Relaxed point defects in AgIn2Te2Sb (Cm)

Each is one defect in a periodic cell, named by the atoms that it adds and removes. Nearby atoms may have rearranged, and its site needn't be the most stable one. Unless it was free, the lattice is the bulk crystal's, which may come from another functional.

In in place of one Te atom (Ag8In17Sb8Te15, charge -1), relaxed in r2SCAN+rVV10:
48
Lattice="-2.7813 -9.1654 5.8622 -2.7813 9.1654 5.8622 -12.4099 0 -5.844" pbc="T T T"
Te -11.147 0 -3.627
In -8.125 0 -3.495
In -11.776 -2.207 -1.931
In -11.778 2.208 -1.932
In -4.884 0 -1.844
In -7.612 0.001 -0.672
Sb -2.788 0 0.204
Ag -7.718 -2.653 0.256
Ag -7.718 2.654 0.257
Sb -10.371 -2.312 0.489
Sb -10.372 2.312 0.488
In -11.063 -4.699 1.826
In -3.347 -2.184 1.818
In -3.347 2.185 1.817
In -11.061 4.698 1.826
In -11.051 0.001 1.931
Te -13.889 -4.6 2.388
Te -13.878 0 2.388
Te -13.887 4.602 2.389
Te -6.175 -2.317 2.493
Te -6.175 2.319 2.493
In -6.863 -4.666 4.035
In -6.935 0.001 4.045
In -6.861 4.668 4.035
In -14.514 -2.291 4.06
In -14.515 2.292 4.058
Te -9.669 -4.635 4.318
Te -9.667 4.636 4.318
Te -2.122 -2.27 4.373
Te -9.706 0.001 4.415
Te -2.125 2.271 4.373
Ag -2.786 -4.577 5.743
Ag -2.785 4.578 5.746
Ag -10.391 -2.371 5.78
Ag -2.817 0 5.787
Ag -10.391 2.372 5.78
Sb -5.416 -4.587 6.4
Sb -13.024 -2.139 6.397
Sb -5.45 0.001 6.392
Sb -13.025 2.14 6.395
Sb -5.415 4.589 6.4
In -6.294 -2.302 7.759
In -6.294 2.303 7.758
Te -9.094 -2.247 8.257
Te -9.094 2.249 8.258
Te -4.887 -2.296 10.222
Te -4.887 2.296 10.222
Ag -5.696 0 11.548

In in place of one Te atom (Ag8In17Sb8Te15, charge -3), relaxed in r2SCAN+rVV10:
48
Lattice="-2.7813 -9.1654 5.8622 -2.7813 9.1654 5.8622 -12.4099 0 -5.844" pbc="T T T"
In -8.94 0 -4.076
In -11.702 0.001 -3.754
In -11.78 -2.009 -1.854
In -11.787 2.005 -1.849
Te -7.237 -0.002 -1.719
In -4.417 0 -1.345
Te -14.572 -2.409 -1.249
Te -14.578 2.406 -1.249
Ag -7.668 -2.195 -0.08
Ag -7.667 2.193 -0.083
Sb -10.317 -2.332 0.542
Sb -10.316 2.327 0.541
Sb -2.249 0 0.622
In -11.054 -4.655 1.888
In -11.015 -0.002 1.93
In -11.052 4.651 1.887
In -3.34 -2.213 2.048
In -3.342 2.214 2.046
Te -6.247 -2.261 2.375
Te -13.869 -0.001 2.427
Te -6.248 2.26 2.375
Te -6.317 -6.97 2.498
Te -13.848 -4.685 2.513
Te -13.844 4.68 2.512
Te -6.318 6.969 2.499
In -6.949 -4.613 3.989
In -14.413 -2.357 4.027
In -6.949 -0.001 4.036
In -14.413 2.354 4.028
In -6.949 4.611 3.99
Te -9.72 -4.608 4.429
Te -9.72 4.608 4.429
Te -9.71 -0.001 4.462
Ag -2.822 -0.003 5.783
Ag -10.397 -2.316 5.862
Ag -10.395 2.315 5.861
Ag -2.855 -4.698 5.989
Ag -2.855 4.698 5.99
Sb -5.517 -4.658 6.377
Sb -13.052 -2.165 6.425
Sb -5.472 0 6.397
Sb -13.048 2.163 6.425
Sb -5.518 4.659 6.379
In -6.321 -2.339 7.714
In -6.319 2.338 7.714
Te -4.825 -2.444 10.122
Te -4.824 2.441 10.122
Ag -5.306 -0.002 11.146

In in place of one Te atom (Ag8In17Sb8Te15, charge -2, atomic moments summing to 0.5 μB), relaxed in r2SCAN+rVV10:
48
Lattice="-2.7813 -9.1654 5.8622 -2.7813 9.1654 5.8622 -12.4099 0 -5.844" pbc="T T T"
In -8.749 -0.001 -3.838
In -11.56 -0.003 -3.713
In -11.843 -2.154 -1.979
In -11.843 2.152 -1.982
In -4.23 0 -1.597
Te -14.445 -6.764 -1.484
Te -7.018 0 -1.513
Te -14.444 6.761 -1.485
Ag -7.672 -2.263 -0.061
Ag -7.673 2.262 -0.061
Sb -10.342 -2.311 0.422
Sb -10.343 2.309 0.421
Sb -2.47 -0.001 0.623
In -11.027 -4.621 1.836
In -11.028 0 1.841
In -11.03 4.618 1.835
In -3.433 -2.263 2.025
In -3.433 2.261 2.026
Te -6.299 -2.275 2.404
Te -13.869 -0.002 2.418
Te -6.299 2.275 2.404
Te -6.299 -6.917 2.464
Te -13.829 -4.558 2.495
Te -13.83 4.556 2.496
Te -6.299 6.917 2.464
In -6.969 -4.591 4.039
In -6.971 4.59 4.039
In -14.401 -2.283 4.099
In -6.978 0 4.064
In -14.402 2.28 4.099
Te -9.739 -4.587 4.398
Te -9.747 0 4.392
Te -9.74 4.585 4.397
Te -2.199 -2.387 4.545
Te -2.198 2.385 4.544
Ag -10.39 -2.298 5.822
Ag -2.826 0 5.788
Ag -10.389 2.297 5.822
Ag -2.842 -4.652 5.976
Ag -2.842 4.65 5.975
Sb -5.499 -4.634 6.402
Sb -5.469 0 6.409
Sb -5.499 4.631 6.4
Sb -13.011 -2.154 6.485
Sb -13.01 2.151 6.485
In -6.27 -2.32 7.779
In -6.27 2.318 7.78
Ag -5.54 -0.002 11.216

In in place of one Ag atom (Ag7In17Sb8Te16, charge +2), relaxed in r2SCAN+rVV10:
48
Lattice="-2.7813 -9.1654 5.8622 -2.7813 9.1654 5.8622 -12.4099 0 -5.844" pbc="T T T"
Te -11.065 -0.001 -3.42
In -4.185 -0.001 -1.931
In -11.761 -2.369 -1.782
In -11.765 2.366 -1.784
Te -6.932 -0.003 -1.446
Ag -7.584 -2.3 -0.076
Ag -7.585 2.294 -0.077
Sb -10.214 -2.287 0.517
Sb -2.843 -0.001 0.545
Sb -10.216 2.28 0.512
Sb -10.211 -6.84 0.557
Sb -10.208 6.838 0.555
In -11.049 -4.55 1.93
In -3.465 -2.4 1.947
In -11.027 -0.002 1.904
In -3.471 2.395 1.944
In -11.048 4.546 1.922
Te -6.304 -6.848 2.397
Te -13.883 -4.546 2.419
Te -6.283 -2.285 2.386
Te -13.862 0 2.391
Te -6.287 2.282 2.387
Te -13.882 4.544 2.418
Te -6.304 6.847 2.397
In -6.958 -4.552 4.042
In -6.947 -0.001 4.03
In -6.961 4.552 4.042
In -14.439 -2.247 4.07
In -14.438 2.247 4.071
Te -2.099 -6.855 4.388
Te -9.715 -4.58 4.416
Te -2.117 -2.293 4.413
Te -9.711 0.001 4.404
Te -2.12 2.296 4.41
Te -9.718 4.577 4.411
Te -2.099 6.858 4.387
Ag -2.785 -4.572 5.812
Ag -10.365 -2.284 5.778
Ag -2.781 0.003 5.785
Ag -10.369 2.284 5.779
Ag -2.782 4.576 5.811
Sb -5.419 -4.549 6.361
Sb -5.415 -0.001 6.356
Sb -5.418 4.546 6.359
In -6.297 -2.263 7.717
In -13.749 -0.002 7.738
In -6.297 2.261 7.717
In -5.67 0.002 11.665

Te in place of one Sb atom (Ag16In32Sb15Te33, charge +1), relaxed in r2SCAN+rVV10:
96
Lattice="-5.5626 -9.1654 11.7244 5.5626 -9.1654 -11.7244 12.4099 -9.1654 5.844" pbc="T T T"
In 6.201 -11.444 -7.677
Te 11.035 -13.742 -7.333
Sb 7.722 -11.453 -5.357
In 14.544 -16.039 -3.989
In 6.919 -13.746 -3.981
In 6.912 -9.164 -3.981
Te 11.709 -16.024 -3.46
Te 4.096 -13.751 -3.452
Te 4.072 -9.164 -3.458
In 10.965 -18.333 -1.967
In 3.432 -16.042 -1.825
In 11 -13.726 -1.841
In 3.459 -11.462 -1.828
In 3.458 -6.866 -1.828
Te 15.829 -20.605 -1.468
Te 8.24 -18.33 -1.453
Te 15.829 -16.048 -1.469
Te 8.24 -13.742 -1.47
Te 8.241 -9.163 -1.475
Ag 15.139 -18.324 -0.072
Ag 7.579 -16.028 -0.085
Ag 7.588 -11.451 -0.082
Te 12.387 -18.332 0.512
Sb 4.937 -16.039 0.508
Sb 12.566 -13.718 0.455
Sb 4.943 -11.458 0.516
Sb 4.942 -6.869 0.516
In 11.713 -20.762 1.941
In 4.132 -18.329 1.887
In 11.715 -15.905 1.942
In 4.132 -13.75 1.891
In 11.734 -11.447 1.89
In 4.14 -9.164 1.89
In 4.131 -4.578 1.892
Te 8.903 -20.617 2.397
Te 1.309 -18.328 2.414
Te 8.903 -16.044 2.395
Te 1.304 -13.757 2.416
Te 8.912 -11.454 2.397
Te 1.318 -9.163 2.414
Te 1.304 -4.571 2.417
In 8.241 -22.927 4.033
In 8.245 -18.33 4.045
In 0.639 -16.049 4.047
In 8.243 -13.735 4.031
In 0.654 -11.459 4.035
In 8.241 -9.166 4.03
In 0.654 -6.87 4.036
Te 13.071 -25.202 4.384
Te 13.086 -20.605 4.384
Te 5.475 -18.329 4.384
Te 13.086 -16.057 4.386
Te 5.474 -13.751 4.391
Te 13.07 -11.459 4.384
Te 5.472 -9.163 4.393
Ag 12.411 -22.91 5.77
Ag 4.805 -20.616 5.772
Ag 12.4 -18.332 5.787
Ag 4.805 -16.042 5.77
Ag 12.411 -13.751 5.77
Ag 4.807 -11.458 5.77
Ag 4.809 -6.87 5.772
Sb 9.763 -22.906 6.355
Sb 9.757 -18.33 6.369
Sb 2.16 -16.04 6.368
Sb 9.763 -13.753 6.355
Sb 2.164 -11.458 6.367
Sb 9.764 -9.164 6.351
Sb 2.165 -6.871 6.369
In 8.954 -20.624 7.744
In 8.954 -16.036 7.744
In 1.355 -13.748 7.743
In 8.981 -11.455 7.735
In 1.349 -9.165 7.735
Te 6.126 -20.617 8.256
Te 6.126 -16.047 8.255
Te -1.467 -13.742 8.273
Te 6.145 -11.476 8.263
Te -1.469 -9.164 8.272
In 5.451 -18.332 9.891
In 5.436 -13.775 9.884
In -2.131 -11.452 9.9
Te 10.292 -20.611 10.239
Te 10.292 -16.044 10.24
Te 2.676 -13.752 10.254
Ag 9.656 -22.904 11.625
Ag 9.625 -18.327 11.631
Ag 2.024 -16.042 11.643
Ag 9.657 -13.751 11.624
Ag 2.017 -11.468 11.64
Sb 6.978 -18.331 12.213
Sb 7.004 -13.783 12.18
Sb -0.625 -11.454 12.233
In 6.17 -16.052 13.616
Te 3.348 -16.041 14.123
Ag 6.848 -18.331 17.497

Sb in place of one Te atom (Ag16In32Sb17Te31, charge -1), relaxed in r2SCAN+rVV10:
96
Lattice="-5.5626 -9.1654 11.7244 5.5626 -9.1654 -11.7244 12.4099 -9.1654 5.844" pbc="T T T"
In 6.237 -11.325 -7.76
Te 11.026 -13.739 -7.351
Sb 7.692 -11.465 -5.384
In 14.535 -16.052 -3.962
In 6.917 -13.739 -3.98
In 6.939 -9.169 -3.991
Te 11.695 -16.047 -3.474
Te 4.099 -9.167 -3.459
Te 4.09 -13.754 -3.447
In 11.027 -18.332 -1.838
In 3.434 -16.043 -1.809
In 11.021 -13.758 -1.849
In 3.43 -11.455 -1.832
In 3.43 -6.879 -1.832
Te 15.86 -20.64 -1.468
Te 8.255 -18.33 -1.482
Te 15.86 -16.021 -1.47
Te 8.253 -13.752 -1.474
Te 8.248 -9.167 -1.469
Ag 15.187 -18.33 -0.11
Ag 7.58 -16.042 -0.089
Ag 7.577 -11.462 -0.087
Sb 12.538 -18.331 0.495
Sb 4.945 -16.091 0.517
Sb 12.531 -13.756 0.48
Sb 4.929 -11.471 0.505
Sb 4.932 -6.867 0.504
In 11.729 -20.622 1.874
In 3.996 -18.337 1.925
In 11.728 -16.041 1.875
In 4.122 -13.783 1.861
In 11.728 -11.463 1.853
In 4.126 -9.168 1.869
In 4.121 -4.557 1.86
Sb 1.237 -18.334 2.274
Te 8.905 -20.624 2.401
Te 8.905 -16.039 2.402
Te 1.31 -13.769 2.431
Te 8.903 -11.456 2.4
Te 1.306 -9.167 2.412
Te 1.309 -4.567 2.43
In 8.237 -22.917 4.031
In 8.23 -18.333 4.034
In 0.675 -16.177 3.966
In 8.237 -13.748 4.031
In 0.659 -11.476 4.023
In 8.221 -9.166 4.03
In 0.66 -6.859 4.023
Te 13.06 -25.19 4.346
Te 13.059 -11.468 4.346
Te 13.065 -20.628 4.378
Te 5.471 -18.331 4.375
Te 13.065 -16.033 4.378
Te 5.463 -13.755 4.375
Te 5.448 -9.165 4.377
Ag 12.409 -22.919 5.785
Ag 4.785 -20.613 5.773
Ag 12.404 -18.331 5.765
Ag 4.785 -16.049 5.771
Ag 12.411 -13.741 5.782
Ag 4.798 -11.462 5.768
Ag 4.8 -6.867 5.767
Sb 2.13 -16.039 6.342
Sb 9.757 -9.166 6.34
Sb 9.753 -22.924 6.359
Sb 9.756 -18.331 6.356
Sb 9.755 -13.737 6.359
Sb 2.151 -11.462 6.367
Sb 2.153 -6.872 6.367
In 8.952 -20.627 7.734
In 8.952 -16.034 7.733
In 1.355 -13.763 7.743
In 1.351 -9.167 7.739
In 8.974 -11.444 7.764
Te 6.133 -11.45 8.249
Te 6.124 -20.625 8.257
Te 6.124 -16.038 8.256
Te -1.473 -13.745 8.276
Te -1.474 -9.167 8.271
In 5.456 -18.332 9.88
In 5.46 -13.741 9.875
In -2.128 -11.458 9.915
Te 10.292 -20.618 10.234
Te 10.292 -16.04 10.233
Te 2.691 -13.743 10.249
Ag 9.62 -22.905 11.63
Ag 9.624 -18.328 11.621
Ag 2.017 -16.035 11.635
Ag 9.621 -13.756 11.632
Ag 2.021 -11.454 11.635
Sb 6.973 -18.33 12.206
Sb 6.97 -13.741 12.204
Sb -0.614 -11.416 12.241
In 6.165 -16.032 13.577
Te 3.339 -16.041 14.123
Ag 6.84 -18.329 17.438

One Ag vacancy (Ag15In32Sb16Te32, charge -1), relaxed in r2SCAN+rVV10:
95
Lattice="-5.5626 -9.1654 11.7244 5.5626 -9.1654 -11.7244 12.4099 -9.1654 5.844" pbc="T T T"
In 6.229 -11.388 -7.723
Te 11.042 -13.749 -7.335
Sb 7.714 -11.457 -5.368
In 14.574 -16.14 -4.038
In 6.907 -13.749 -3.98
In 6.926 -9.165 -3.98
Te 11.734 -16.044 -3.454
Te 4.077 -13.757 -3.435
Te 4.095 -9.163 -3.444
In 11.038 -18.329 -1.836
In 3.331 -16.04 -1.806
In 11.053 -13.746 -1.826
In 3.424 -11.457 -1.816
In 3.428 -6.869 -1.815
Te 15.861 -20.623 -1.493
Te 8.263 -18.329 -1.482
Te 15.858 -16.031 -1.494
Te 8.268 -13.751 -1.486
Te 8.265 -9.16 -1.48
Ag 15.193 -18.327 -0.099
Ag 7.571 -16.041 -0.09
Ag 7.599 -11.457 -0.086
Sb 12.542 -18.325 0.504
Sb 4.917 -16.06 0.486
Sb 12.543 -13.724 0.524
Sb 4.947 -11.465 0.51
Sb 4.951 -6.863 0.511
In 11.738 -20.619 1.884
In 4.049 -18.332 1.881
In 11.738 -16.03 1.882
In 4.135 -13.768 1.882
In 4.172 -9.164 1.901
In 4.136 -4.563 1.885
In 11.774 -11.443 1.961
Te 1.213 -18.331 2.273
Te 8.903 -20.628 2.401
Te 8.904 -16.031 2.401
Te 1.303 -13.772 2.392
Te 8.919 -11.442 2.402
Te 1.331 -9.163 2.41
Te 1.303 -4.559 2.388
In 8.262 -22.935 4.034
In 8.222 -18.331 4.018
In 0.663 -16.109 4.003
In 8.26 -13.726 4.034
In 0.662 -11.477 4.025
In 0.661 -6.852 4.024
In 8.317 -9.167 4.112
Te 13.06 -20.656 4.4
Te 5.443 -18.329 4.369
Te 13.062 -16.001 4.397
Te 5.478 -13.744 4.388
Te 5.518 -9.163 4.408
Te 13.008 -25.46 4.482
Te 13.004 -11.197 4.482
Ag 12.435 -23.044 5.682
Ag 12.432 -13.613 5.678
Ag 4.805 -20.619 5.777
Ag 12.404 -18.327 5.755
Ag 4.801 -16.04 5.776
Ag 4.819 -11.452 5.797
Ag 4.819 -6.874 5.797
Sb 9.746 -18.333 6.348
Sb 10.067 -9.167 6.284
Sb 9.784 -22.946 6.359
Sb 2.148 -16.037 6.357
Sb 9.781 -13.717 6.36
Sb 2.163 -11.453 6.367
Sb 2.162 -6.874 6.366
In 8.971 -20.645 7.725
In 8.969 -16.02 7.724
In 1.345 -13.744 7.746
In 9.011 -11.358 7.689
In 1.338 -9.164 7.748
Te 6.14 -20.62 8.262
Te 6.138 -16.034 8.261
Te -1.485 -13.736 8.287
Te 6.171 -11.448 8.27
Te -1.47 -9.165 8.293
In 5.483 -18.326 9.899
In 5.489 -13.744 9.899
In -2.236 -11.457 9.917
Te 10.297 -20.61 10.237
Te 10.295 -16.044 10.236
Te 2.706 -13.74 10.24
Ag 9.622 -22.906 11.627
Ag 9.624 -18.328 11.648
Ag 2.042 -16.032 11.647
Ag 9.624 -13.748 11.628
Ag 2.007 -11.453 11.635
Sb 6.972 -18.326 12.236
Sb 6.98 -13.759 12.248
Sb -0.647 -11.439 12.209
In 6.216 -16.042 13.685
Te 3.361 -16.053 14.13
